Relaxed crystal structures

Zr4Pd2O (Fd-3m), relaxed in r2SCAN:
{"group": "Fd-3m", "origin": 2, "cell": {"a": 12.502}, "sites": [["Zr", "16c", 0, 0, 0], ["Zr", "48f", 0.4435, 0.125, 0.125], ["Pd", "32e", 0.2156, 0.2156, 0.2156], ["O", "16d", 0.5, 0.5, 0.5]]}
